Relaxed structures from a DFT study of the aqueous oxidation of the Ge-H bond of GeH(SiH3)F-H (a cluster model of SiGe) by H2O2; 3 further explicit waters

They can include metastable forms and fragments. Learned potentials proposed many of the starting structures.

The reactants' complex (1 F, 1 Ge, 13 H, 5 O and 1 Si atoms, singlet), relaxed in B3LYP-D4 in a continuum of water:
21
pbc="F F F"
F -2.113 2.732 0.842
Ge -0.789 1.438 0.858
Si -1.085 0.444 3.011
H -1.211 0.632 -0.378
O 1.095 -0.32 0.933
O 2.274 -0.038 0.157
O 0.233 -2.532 -0.215
O -0.25 -1.434 -2.659
O 1.216 0.886 -2.191
H 0.437 2.332 0.63
H -1.106 -1.034 2.884
H 0.029 0.846 3.905
H -2.371 0.901 3.598
H 0.761 -1.188 0.545
H 1.907 0.345 -0.684
H -0.594 -2.845 0.181
H -0.017 -2.191 -1.113
H -1.181 -1.203 -2.804
H 0.213 -0.571 -2.554
H 0.685 1.69 -2.068
H 1.864 1.112 -2.878

The products' complex (1 F, 1 Ge, 13 H, 5 O and 1 Si atoms, singlet), relaxed in B3LYP-D4 in a continuum of water:
21
pbc="F F F"
F -1.338 -0.977 -1.512
Ge -1.416 -1.43 0.254
Si -2.591 0.398 1.273
H 0.615 -0.677 1.171
O 0.31 -1.526 0.741
O 0.986 2.396 -0.372
O 0.914 0.486 -2.327
O 2.345 -1.561 -1.118
O 1.001 0.819 1.842
H -1.926 -2.873 0.191
H -2.462 0.283 2.744
H -4.012 0.311 0.862
H -1.977 1.651 0.779
H 1.614 -1.675 -0.465
H 0.146 2.876 -0.42
H 0.038 0.08 -2.184
H 0.946 1.735 -1.112
H 1.53 -0.207 -1.99
H 2.354 -2.382 -1.634
H 1.026 1.438 1.065
H 1.896 0.835 2.213

An intermediate (1 F, 1 Ge, 13 H, 5 O and 1 Si atoms, singlet), relaxed in B3LYP-D4 in a continuum of water:
21
pbc="F F F"
F 2.591 -1.533 -0.168
Ge 1.208 -0.913 0.974
Si -0.649 -2.062 0.012
H 1.439 0.577 0.711
O 0.76 -0.364 -2.509
O 2.202 -0.29 -2.513
O -0.566 -0.03 2.441
O 0.026 1.99 -1.429
O -1.766 1.735 0.704
H 1.793 -1.429 2.295
H -0.192 -2.987 -1.052
H -1.62 -1.088 -0.541
H -1.319 -2.852 1.077
H 0.491 0.509 -2.105
H 2.436 -0.772 -1.682
H -0.161 0.436 3.188
H -1.024 0.669 1.914
H -0.621 1.906 -0.691
H -0.409 2.558 -2.083
H -2.022 2.601 1.062
H -2.597 1.339 0.394

An intermediate (1 F, 1 Ge, 13 H, 5 O and 1 Si atoms, singlet), relaxed in B3LYP-D4 in a continuum of water:
21
pbc="F F F"
F 0.588 -2.336 -1.047
Ge -0.948 -0.984 -0.68
Si -0.423 -1.321 1.631
H -0.199 -0.032 -1.623
O -2.267 0.454 -0.177
O -2.842 1.044 -1.375
O 1.92 1.559 -0.09
O 2.594 -0.758 -0.727
O -0.416 2.199 0.588
H -1.967 -1.909 -1.367
H -1.31 -0.543 2.535
H 0.983 -0.928 1.902
H -0.579 -2.764 1.952
H -1.174 1.595 0.325
H -3.664 0.534 -1.487
H 2.129 2.118 -0.858
H 2.138 0.549 -0.35
H 1.85 -1.42 -0.861
H 3.152 -1.126 -0.023
H 0.923 1.749 0.185
H -0.487 2.319 1.548
